Relaxed point defects in LaY2N3 (P61)

Each is one defect in a periodic cell, named by the atoms that it adds and removes. Nearby atoms may have rearranged, and its site needn't be the most stable one. Unless it was free, the lattice is the bulk crystal's, which may come from another functional.

One N vacancy (La18N53Y36), relaxed in r2SCAN:
107
Lattice="-10.6527 -6.1503 0 10.6527 -6.1503 0 0 0 15.2856" pbc="T T T"
N -1.287 -10.271 2.391
Y -2.407 -8.218 2.438
N 2.414 -8.137 2.394
N -4.854 -4.101 2.357
N 2.259 -4.118 2.383
Y 1.144 -2.067 2.431
N -1.155 -1.993 2.44
La 1.195 -10.237 2.464
N -4.706 -8.151 2.454
N 5.95 -6.259 2.496
N -8.247 -6.248 2.51
Y -5.916 -6.194 2.482
N -1.148 -6.246 2.514
Y 1.187 -6.188 2.482
Y 8.286 -6.193 2.485
La -2.363 -4.082 2.467
La 4.736 -4.094 2.467
Y 4.697 -8.207 2.56
N -5.954 -6.251 4.936
N 1.146 -6.256 4.934
N 8.242 -6.252 4.937
La -1.192 -10.238 5.004
Y -4.694 -8.221 5.024
N -2.398 -8.145 4.999
N 4.698 -8.149 4.966
Y -8.291 -6.193 4.984
Y -1.188 -6.194 4.983
Y 5.921 -6.182 5.01
La -4.731 -4.112 5.029
La 2.359 -4.086 5.006
Y -1.144 -2.067 5.029
N 1.152 -1.995 4.997
N 1.291 -10.264 5.063
Y 2.389 -8.219 5.058
N -2.266 -4.118 5.067
N 4.844 -4.123 5.069
Y 1.214 -10.281 7.532
N -4.667 -8.286 7.487
N 2.439 -8.284 7.482
Y -2.327 -4.124 7.532
Y 4.767 -4.121 7.53
N -1.114 -2.134 7.486
N -1.114 -10.169 7.615
Y -2.331 -8.176 7.571
Y 4.766 -8.181 7.581
N -8.35 -6.15 7.55
La -5.938 -6.165 7.553
N 5.851 -6.159 7.551
La 8.284 -6.151 7.553
N -1.246 -6.147 7.55
La 1.165 -6.136 7.554
N -4.67 -4.014 7.617
N 2.437 -4.013 7.615
Y 1.218 -2.024 7.572
N -2.259 -8.183 10.037
N 1.289 -2.031 10.037
N 1.152 -10.302 10.109
Y -1.148 -10.23 10.077
La -4.735 -8.212 10.097
La 2.335 -8.207 10.086
N 4.838 -8.189 10.069
Y -8.291 -6.11 10.119
Y -1.191 -6.109 10.12
Y 5.921 -6.097 10.102
N -2.404 -4.155 10.11
N 4.706 -4.157 10.11
Y -4.693 -4.097 10.061
Y 2.406 -4.076 10.074
La -1.186 -2.061 10.096
N -5.955 -6.049 10.171
N 1.143 -6.044 10.166
N 8.243 -6.047 10.165
N -1.151 -10.308 12.648
La -2.36 -8.212 12.645
La 4.752 -8.199 12.563
N -8.249 -6.051 12.593
Y -5.92 -6.114 12.618
Y 1.184 -6.097 12.617
N 5.954 -6.059 12.594
Y 8.294 -6.109 12.612
N -1.148 -6.046 12.584
La 1.187 -2.061 12.65
Y 1.145 -10.238 12.657
N -4.845 -8.188 12.712
N 2.274 -8.177 12.726
N 2.401 -4.152 12.66
N -4.711 -4.144 12.686
Y -2.403 -4.079 12.657
Y 4.694 -4.083 12.652
N -1.295 -2.031 12.718
N 1.099 -10.152 15.131
N -2.439 -4.027 15.136
N 4.69 -4.05 15.136
Y -1.228 -10.274 15.218
Y -4.764 -8.192 15.175
Y 2.239 -8.173 15.16
N -5.84 -6.165 15.198
La -1.179 -6.152 15.195
N 1.233 -6.151 15.186
La -8.27 -6.143 15.196
La 5.961 -6.108 15.177
N 8.317 -6.145 15.196
Y -4.727 -4.209 15.203
Y 2.335 -4.13 15.213
Y -1.225 -2.026 15.175
N -2.438 -8.288 15.256
N 1.118 -2.127 15.253
